Relaxed structures: Im-3m Fe(100) on F-43m GaAs(100)

4 cells of Fe(100) on 2 of GaAs(100), with [010] along [001]; the film is strained by −1.1% and −1.1% in the plane and +1.2% along its normal. The learned potential PET-MAD placed the film on the substrate, for up to three pairs of terminations. DFT then relaxed up to 6 Å on each side of the interface, with the rest of the substrate held and the rest of the film rigid, and the same atoms of each slab alone.

The interface (As16Fe36Ga16), relaxed in r2SCAN+rVV10:
68
Lattice="3.9949 3.9949 0 -3.9949 3.9949 0 0 0 48" pbc="T T F"
Ga -3.994 3.994 7.434
As -0.006 2.286 7.529
As -0.003 5.702 7.528
Ga 1.994 1.995 9.036
Ga 1.993 5.991 9.035
As -2 3.992 10.483
As 1.999 3.991 10.482
Ga 0 0 11.891
Ga 0 3.995 11.891
As 0 1.998 13.303
As 0 5.992 13.303
Ga -1.998 1.998 14.716
Ga 1.998 1.998 14.716
As -1.998 3.995 16.128
As 1.997 3.995 16.128
Ga 0 0 17.541
Ga 0 3.995 17.541
As 0 1.998 18.953
As 0 5.992 18.953
Ga -1.998 1.998 20.365
Ga 1.998 1.998 20.365
As -1.998 3.995 21.778
As 1.997 3.995 21.778
Ga 0 0.007 23.186
Ga 0 3.987 23.186
As -0.001 1.997 24.616
As 0 5.992 24.602
Ga -1.966 5.992 26.039
Ga 1.966 5.992 26.04
As -1.998 3.994 27.63
As 1.997 3.994 27.63
Ga 0 1.995 28.081
Fe 0 4.149 29.204
Fe 0 7.832 29.205
Fe -1.843 5.991 29.279
Fe 1.843 5.991 29.279
Fe 0 1.996 30.698
Fe -1.998 3.993 30.708
Fe 1.997 3.993 30.708
Fe 0 5.991 30.779
Fe 0 0.021 32.175
Fe -1.973 1.996 32.17
Fe 1.973 1.996 32.17
Fe 0 3.97 32.175
Fe 0 1.996 33.634
Fe -1.998 3.993 33.623
Fe 1.997 3.993 33.623
Fe 0 5.991 33.623
Fe 0 3.993 35.068
Fe -1.998 5.991 35.068
Fe 1.997 5.991 35.068
Fe 0 7.988 35.068
Fe 0 1.996 36.512
Fe -1.998 3.993 36.512
Fe 1.997 3.993 36.512
Fe 0 5.991 36.512
Fe 0 3.993 37.956
Fe -1.998 5.991 37.956
Fe 1.997 5.991 37.956
Fe 0 7.988 37.956
Fe 0 1.996 39.4
Fe -1.998 3.993 39.4
Fe 1.997 3.993 39.4
Fe 0 5.991 39.4
Fe 0 3.993 40.844
Fe -1.998 5.991 40.844
Fe 1.997 5.991 40.844
Fe 0 7.988 40.844

The strained slab of Im-3m Fe(100) alone (Fe36), relaxed in r2SCAN+rVV10:
36
Lattice="3.9949 3.9949 0 -3.9949 3.9949 0 0 0 25.6" pbc="T T F"
Fe 0.001 3.992 7.044
Fe -1.997 5.99 7.045
Fe 1.998 5.99 7.045
Fe 0.001 7.987 7.045
Fe 0.001 1.995 8.437
Fe -1.997 3.993 8.437
Fe 1.998 3.993 8.437
Fe 0.001 5.99 8.437
Fe 0.001 3.993 9.905
Fe -1.997 5.99 9.905
Fe 1.998 5.99 9.905
Fe 0.001 7.988 9.905
Fe 0.001 1.995 11.352
Fe -1.997 3.993 11.352
Fe 1.998 3.993 11.352
Fe 0.001 5.99 11.352
Fe 0.001 3.993 12.8
Fe -1.997 5.99 12.8
Fe 1.998 5.99 12.8
Fe 0.001 7.988 12.8
Fe 0.001 1.995 14.244
Fe -1.997 3.993 14.244
Fe 1.998 3.993 14.244
Fe 0.001 5.99 14.244
Fe 0.001 3.993 15.688
Fe -1.997 5.99 15.688
Fe 1.998 5.99 15.688
Fe 0.001 7.988 15.688
Fe 0.001 1.995 17.132
Fe -1.997 3.993 17.132
Fe 1.998 3.993 17.132
Fe 0.001 5.99 17.132
Fe 0.001 3.993 18.576
Fe -1.997 5.99 18.576
Fe 1.998 5.99 18.576
Fe 0.001 7.988 18.576

The interface (As16Fe36Ga16), relaxed in r2SCAN+rVV10:
68
Lattice="3.9949 3.9949 0 -3.9949 3.9949 0 0 0 48" pbc="T T F"
As 0.002 5.972 6.532
Ga -1.498 5.989 8.317
Ga 1.494 5.989 8.324
As -1.999 3.994 9.643
As 1.998 3.991 9.645
Ga 0 0.022 11.076
Ga -0.001 3.974 11.075
As 0 1.998 12.491
As 0 5.992 12.491
Ga -1.998 1.998 13.904
Ga 1.998 1.998 13.904
As -1.998 3.995 15.316
As 1.997 3.995 15.316
Ga 0 0 16.729
Ga 0 3.995 16.729
As 0 1.998 18.141
As 0 5.992 18.141
Ga -1.998 1.998 19.553
Ga 1.998 1.998 19.553
As -1.998 3.995 20.966
As 1.997 3.995 20.966
Ga 0 0 22.378
Ga 0 3.995 22.378
As 0.035 1.998 23.787
As -0.033 5.993 23.787
Ga -1.996 1.999 25.126
Ga 1.998 1.999 25.284
As -2.004 3.902 26.623
As 1.99 4.091 26.621
Ga -0.013 4.01 28.193
Ga 3.981 3.988 28.192
As 1.964 2.001 28.895
Fe -0.146 2.001 29.909
Fe -2.024 3.788 29.925
Fe 1.972 4.207 29.926
Fe 0.083 5.996 29.908
Fe 1.968 2 31.414
Fe -0.029 3.998 31.381
Fe 3.965 3.998 31.381
Fe 1.968 5.996 31.448
Fe -0.018 2.001 32.858
Fe -2.026 4.01 32.853
Fe 1.968 3.987 32.854
Fe -0.04 5.996 32.858
Fe 1.968 2.001 34.304
Fe -0.029 3.999 34.301
Fe 3.966 3.999 34.301
Fe 1.968 5.996 34.302
Fe -0.029 2.001 35.75
Fe -2.026 3.999 35.75
Fe 1.968 3.999 35.75
Fe -0.029 5.996 35.75
Fe 1.968 2.001 37.194
Fe -0.029 3.999 37.194
Fe 3.966 3.999 37.194
Fe 1.968 5.996 37.194
Fe -0.029 2.001 38.638
Fe -2.026 3.999 38.638
Fe 1.968 3.999 38.638
Fe -0.029 5.996 38.638
Fe 1.968 2.001 40.082
Fe -0.029 3.999 40.082
Fe 3.966 3.999 40.082
Fe 1.968 5.996 40.082
Fe -0.029 2.001 41.526
Fe -2.026 3.999 41.526
Fe 1.968 3.999 41.526
Fe -0.029 5.996 41.526
